Relaxed point defects in NaCuO (I4/mmm)

Each is one defect in a periodic cell, named by the atoms that it adds and removes. Nearby atoms may have rearranged, and its site needn't be the most stable one. Unless it was free, the lattice is the bulk crystal's, which may come from another functional.

O in place of one Na atom (Cu24Na23O25, charge +1), relaxed in r2SCAN:
72
Lattice="0 -8.7492 -4.6651 -8.7492 0 -4.6651 8.7492 0 -9.3302" pbc="T T T"
Na 0.056 -5.885 -16.414
O -2.56 -8.719 -13.991
Cu 7.339 -7.572 -13.988
Cu -1.283 -7.419 -14.02
Cu 1.318 -7.448 -14.015
Na 4.359 -7.297 -13.986
O 0.029 -6.153 -14.028
Na -1.511 -4.411 -14.03
Na 1.513 -4.377 -13.98
O -0.022 -2.632 -14.016
Cu 1.272 -1.347 -14.008
O -4.393 -6.985 -11.671
O 4.368 -6.988 -11.661
Na -0.011 -5.888 -11.677
Cu -3.082 -5.707 -11.656
Cu 3.06 -5.712 -11.65
Cu 5.693 -5.723 -11.691
O -1.811 -4.394 -11.672
O 1.777 -4.408 -11.654
O 6.958 -4.406 -11.704
Cu -3.107 -3.108 -11.654
Cu 3.053 -3.1 -11.675
Cu 5.671 -3.109 -11.693
Na -0.019 -2.882 -11.664
O 4.363 -1.831 -11.689
Na 2.849 -0.044 -11.675
O -2.668 -8.674 -9.338
O 2.548 -8.705 -9.334
Cu -7.513 -7.539 -9.349
Cu 1.243 -7.46 -9.317
Cu -1.396 -7.359 -9.313
Na -4.477 -7.21 -9.323
Na 4.391 -7.218 -9.34
O -0.029 -6.154 -9.305
Na -1.527 -4.353 -9.312
Na 1.487 -4.364 -9.346
O -0.017 -2.596 -9.313
Na 4.308 -1.61 -9.311
Na -4.286 -1.425 -9.321
Cu 7.378 -1.401 -9.334
Cu -1.292 -1.288 -9.313
Cu 1.281 -1.313 -9.33
O 6.065 -0.131 -9.31
O 2.575 -0.03 -9.328
Cu -5.726 -3.13 -7.462
Cu 3.058 -5.707 -7.054
O 1.817 -4.403 -7.082
O -4.4 -1.86 -7.063
O -4.386 -6.985 -6.991
Cu -3.062 -5.72 -6.984
O -1.794 -4.399 -6.962
Cu -3.095 -3.123 -6.997
Na 0.014 -2.941 -6.957
Na -5.873 -0.019 -6.995
Na -2.88 -0.003 -7.004
Na 2.873 -0.011 -7.009
Na 5.875 -0.036 -6.985
Na 0.039 -5.88 -6.917
Cu -5.679 -5.706 -6.93
O -6.919 -4.402 -6.922
O 4.324 -1.861 -6.906
Cu 3.006 -3.131 -6.507
O -0.106 -6.328 -4.669
Na -1.32 -4.41 -4.666
O -0.111 -2.454 -4.666
Na -4.399 -1.546 -4.7
Cu 1.351 -1.365 -4.664
Cu -1.293 -1.121 -4.668
O -6.187 -0.052 -4.687
O 2.644 -2.74 -4.645
Na 0.015 -2.958 -2.374
Na -2.921 -0.04 -2.322

O in place of one Na atom (Cu24Na23O25, charge -1), loosely relaxed in r2SCAN:
72
Lattice="0 -8.7492 -4.6651 -8.7492 0 -4.6651 8.7492 0 -9.3302" pbc="T T T"
Na 0.068 -5.872 -16.413
O -2.574 -8.722 -13.995
Cu 7.345 -7.569 -13.993
Cu 1.311 -7.456 -14.004
Cu -1.294 -7.425 -14.011
Na 4.361 -7.298 -13.99
O 0.019 -6.159 -14.008
Na -1.507 -4.408 -14.03
Na 1.508 -4.382 -13.971
O -0.018 -2.637 -14.015
Cu 1.273 -1.344 -14
Na -2.885 -8.744 -11.659
O -4.388 -6.975 -11.672
O 4.37 -6.984 -11.679
Na -0.022 -5.903 -11.662
Cu -3.079 -5.696 -11.671
Cu 3.062 -5.703 -11.672
Cu 5.688 -5.709 -11.691
O -1.799 -4.385 -11.678
O 1.769 -4.402 -11.659
O 6.967 -4.402 -11.689
Cu -3.094 -3.089 -11.666
Cu 3.051 -3.096 -11.67
Cu 5.675 -3.102 -11.683
Na -0.025 -2.884 -11.667
O 4.358 -1.823 -11.677
Na 2.86 -0.025 -11.676
O -2.701 -8.659 -9.33
O 2.573 -8.681 -9.342
Cu -7.517 -7.53 -9.343
Cu 1.242 -7.455 -9.333
Cu -1.399 -7.372 -9.321
Na -4.477 -7.183 -9.326
Na 4.357 -7.217 -9.338
O -0.046 -6.147 -9.323
Na -1.545 -4.369 -9.306
Na 1.475 -4.393 -9.348
O -0.025 -2.602 -9.325
Na 4.314 -1.611 -9.297
Na -4.317 -1.437 -9.319
Cu 7.381 -1.402 -9.341
Cu -1.304 -1.293 -9.321
Cu 1.276 -1.32 -9.338
O 6.066 -0.128 -9.325
O 2.575 -0.037 -9.326
Cu -5.696 -3.133 -7.408
Cu 3.057 -5.691 -7.066
O 1.794 -4.405 -7.124
O -4.383 -6.998 -6.978
Cu -3.069 -5.714 -6.969
O -1.791 -4.401 -6.971
Cu -3.071 -3.091 -6.977
O -4.373 -1.82 -7.025
Na -5.888 -0.021 -7.025
Na 2.861 -0.031 -6.981
Na 5.862 -0.034 -6.992
Na 0.043 -5.876 -6.934
Cu -5.679 -5.709 -6.91
O -6.926 -4.409 -6.864
Na 0.04 -2.936 -6.924
O 4.351 -1.825 -6.946
Cu 3.014 -3.13 -6.532
O -0.109 -6.314 -4.67
Na -1.325 -4.398 -4.671
O -0.152 -2.47 -4.673
Na -4.4 -1.53 -4.704
Cu 1.385 -1.413 -4.682
Cu -1.385 -1.184 -4.669
O -6.187 -0.044 -4.683
O 2.758 -2.871 -4.625
Na 0.06 -2.941 -2.419
Na -2.906 -0.031 -2.332
